Relaxed surfaces of Lu3Ag4Sn4 (Immm)

Miller indices refer to the conventional cell with roughly a = 4.5 Å, b = 7.3 Å, c = 15.1 Å. A slab's termination, or an adsorbate's site, needn't be the most stable one. Unless it was free, the lattice is the bulk crystal's, which may come from another functional.

A (121) slab (12 Ag, 9 Lu and 12 Sn atoms), relaxed in RPBE with the first 11 atoms held:
33
Lattice="8.8172 0 0 -3.2685 10.4433 0 0 0 22.4683" pbc="T T F"
Ag 6.474 2.178 10.465
Sn 7.181 4.892 10.628
Sn 2.744 6.192 10.936
Lu 2.285 9.504 10.874
Ag 0.124 7.045 11.017
Lu 1.191 3.389 11.234
Sn 8.455 0.586 11.533
Ag -1.011 10.177 11.452
Lu 5.645 7.718 11.594
Sn 4.019 1.887 11.84
Ag 4.726 4.6 12.003
Sn 5.851 1.634 7.57
Ag 2.019 9.361 7.855
Ag 7.625 3.729 8.044
Sn 1.52 2.971 8.072
Ag 6.579 6.463 8.26
Lu 0.972 6.017 8.37
Sn 3.959 7.493 8.542
Lu 8.611 0.173 8.551
Sn -0.696 8.792 8.77
Lu 4.344 4.177 8.909
Ag 3.403 1.071 8.969
Ag -1.021 5.708 13.499
Lu 6.856 2.601 13.56
Sn -0.191 8.43 13.699
Lu 2.588 6.605 13.918
Sn 3.972 9.729 13.926
Lu 1.41 0.762 14.098
Ag 4.62 0.315 14.208
Ag 3.574 3.05 14.424
Sn 0.862 3.808 14.396
Ag 5.911 7.861 14.614
Sn 5.348 5.145 14.898

A (121) slab with O added as an adsorbate (12 Ag, 9 Lu, 1 O and 12 Sn atoms), relaxed in RPBE with the first 17 atoms held:
34
Lattice="8.8172 0 0 -3.2685 10.4433 0 0 0 22.4683" pbc="T T F"
Sn 5.851 1.634 6.32
Ag 2.019 9.361 6.605
Sn 1.52 2.971 6.822
Ag 7.625 3.729 6.794
Ag 6.579 6.463 7.01
Lu 0.972 6.017 7.12
Lu 8.611 0.173 7.301
Sn 3.959 7.493 7.292
Sn -0.696 8.792 7.52
Ag 3.403 1.071 7.719
Lu 4.344 4.177 7.659
Ag 6.474 2.178 9.215
Sn 7.181 4.892 9.378
Lu 2.285 9.504 9.624
Sn 2.744 6.192 9.686
Ag 0.124 7.045 9.767
Lu 1.191 3.389 9.984
Ag -0.879 9.919 10.139
Lu 5.68 7.706 10.224
Sn 8.511 0.527 10.295
Sn 3.971 1.874 10.504
Ag 4.754 4.671 10.987
Ag -1.137 5.553 12.202
Sn -0.272 8.281 12.515
Sn 3.899 9.602 12.535
Lu 6.983 2.452 12.562
Lu 2.681 6.776 12.66
Ag 4.535 0.179 12.824
Lu 1.264 0.783 12.953
Sn 1.08 4.031 13.101
Ag 3.65 2.91 13.184
Ag 5.842 7.761 13.333
O -0.117 2.15 13.735
Sn 5.34 5.055 13.85

A (121) slab with O2H added as an adsorbate (12 Ag, 1 H, 9 Lu, 2 O and 12 Sn atoms), relaxed in RPBE with the first 17 atoms held:
36
Lattice="8.8172 0 0 -3.2685 10.4433 0 0 0 22.4683" pbc="T T F"
Sn 5.851 1.634 6.32
Ag 2.019 9.361 6.605
Sn 1.52 2.971 6.822
Ag 7.625 3.729 6.794
Ag 6.579 6.463 7.01
Lu 0.972 6.017 7.12
Lu 8.611 0.173 7.301
Sn 3.959 7.493 7.292
Sn -0.696 8.792 7.52
Ag 3.403 1.071 7.719
Lu 4.344 4.177 7.659
Ag 6.474 2.178 9.215
Sn 7.181 4.892 9.378
Lu 2.285 9.504 9.624
Sn 2.744 6.192 9.686
Ag 0.124 7.045 9.767
Lu 1.191 3.389 9.984
Lu 5.684 7.734 10.221
Ag -0.898 9.954 10.156
Sn 8.503 0.512 10.343
Sn 3.963 1.911 10.436
Ag 4.763 4.699 10.981
Ag -1.283 5.545 12.188
Lu 6.881 2.445 12.508
Sn -0.369 8.218 12.471
Ag 4.423 0.128 12.643
Sn 3.829 9.599 12.564
Lu 2.587 6.751 12.671
Ag 3.468 2.907 13.057
Sn 0.924 4.051 13.114
Ag 5.709 7.663 13.339
Lu 1.087 0.648 13.539
O -0.277 2.286 13.745
Sn 5.215 4.962 13.885
O 1.423 0.049 15.402
H 1.281 0.045 16.354

A (121) slab with O2H added as an adsorbate (12 Ag, 1 H, 9 Lu, 2 O and 12 Sn atoms), relaxed in RPBE with the first 17 atoms held:
36
Lattice="8.8172 0 0 -3.2685 10.4433 0 0 0 22.4683" pbc="T T F"
Sn 5.851 1.634 6.32
Ag 2.019 9.361 6.605
Sn 1.52 2.971 6.822
Ag 7.625 3.729 6.794
Ag 6.579 6.463 7.01
Lu 0.972 6.017 7.12
Lu 8.611 0.173 7.301
Sn 3.959 7.493 7.292
Sn -0.696 8.792 7.52
Ag 3.403 1.071 7.719
Lu 4.344 4.177 7.659
Ag 6.474 2.178 9.215
Sn 7.181 4.892 9.378
Lu 2.285 9.504 9.624
Sn 2.744 6.192 9.686
Ag 0.124 7.045 9.767
Lu 1.191 3.389 9.984
Lu 5.701 7.733 10.208
Ag -0.893 9.942 10.154
Sn 8.493 0.492 10.347
Sn 3.952 1.938 10.449
Ag 4.794 4.754 11.019
Ag -1.261 5.509 12.223
Lu 6.757 2.412 12.326
Sn -0.399 8.177 12.499
Ag 4.398 0.09 12.607
Sn 3.809 9.591 12.617
Lu 2.423 6.488 12.678
Ag 3.427 2.94 13.048
Sn 0.742 3.732 13.094
Lu 1.186 0.466 13.317
Ag 5.549 7.498 13.256
Sn 5.288 4.823 13.966
O 1.1 1.128 15.288
O -1.95 10.071 15.477
H -1.048 10.056 15.854

A (121) slab with O2H added as an adsorbate (12 Ag, 1 H, 9 Lu, 2 O and 12 Sn atoms), relaxed in RPBE with the first 17 atoms held:
36
Lattice="8.8172 0 0 -3.2685 10.4433 0 0 0 22.4683" pbc="T T F"
Sn 5.851 1.634 6.32
Ag 2.019 9.361 6.605
Sn 1.52 2.971 6.822
Ag 7.625 3.729 6.794
Ag 6.579 6.463 7.01
Lu 0.972 6.017 7.12
Lu 8.611 0.173 7.301
Sn 3.959 7.493 7.292
Sn -0.696 8.792 7.52
Ag 3.403 1.071 7.719
Lu 4.344 4.177 7.659
Ag 6.474 2.178 9.215
Sn 7.181 4.892 9.378
Lu 2.285 9.504 9.624
Sn 2.744 6.192 9.686
Ag 0.124 7.045 9.767
Lu 1.191 3.389 9.984
Lu 5.695 7.731 10.239
Ag -0.893 9.935 10.156
Sn 8.499 0.496 10.341
Sn 3.951 1.941 10.446
Ag 4.808 4.761 11.007
Ag -1.23 5.522 12.217
Lu 6.763 2.421 12.32
Sn -0.384 8.192 12.511
Ag 4.433 0.1 12.584
Sn 3.817 9.576 12.59
Lu 2.442 6.489 12.68
Ag 3.436 3.003 13.017
Sn 0.742 3.713 13.109
Lu 1.206 0.472 13.286
Ag 5.592 7.542 13.305
Sn 5.319 4.849 13.954
O 0.539 0.117 15.225
O 1.907 0.721 15.48
H 1.666 1.599 15.842

A (121) slab (12 Ag, 9 Lu and 12 Sn atoms), relaxed in RPBE with the first 17 atoms held:
33
Lattice="8.8172 0 0 -3.2685 10.4433 0 0 0 22.4683" pbc="T T F"
Sn 5.851 1.634 6.32
Ag 2.019 9.361 6.605
Sn 1.52 2.971 6.822
Ag 7.625 3.729 6.794
Ag 6.579 6.463 7.01
Lu 0.972 6.017 7.12
Lu 8.611 0.173 7.301
Sn 3.959 7.493 7.292
Sn -0.696 8.792 7.52
Ag 3.403 1.071 7.719
Lu 4.344 4.177 7.659
Ag 6.474 2.178 9.215
Sn 7.181 4.892 9.378
Lu 2.285 9.504 9.624
Sn 2.744 6.192 9.686
Ag 0.124 7.045 9.767
Lu 1.191 3.389 9.984
Ag -0.891 9.902 10.103
Lu 5.691 7.695 10.234
Sn 8.472 0.473 10.285
Sn 3.953 1.866 10.535
Ag 4.777 4.695 10.971
Ag -1.038 5.58 12.242
Lu 6.861 2.49 12.311
Sn -0.23 8.297 12.518
Lu 2.601 6.525 12.689
Sn 3.993 9.661 12.696
Ag 4.615 0.186 12.817
Lu 1.438 0.648 12.787
Sn 0.887 3.709 13.138
Ag 3.613 2.96 13.17
Ag 5.83 7.683 13.31
Sn 5.413 4.99 13.85
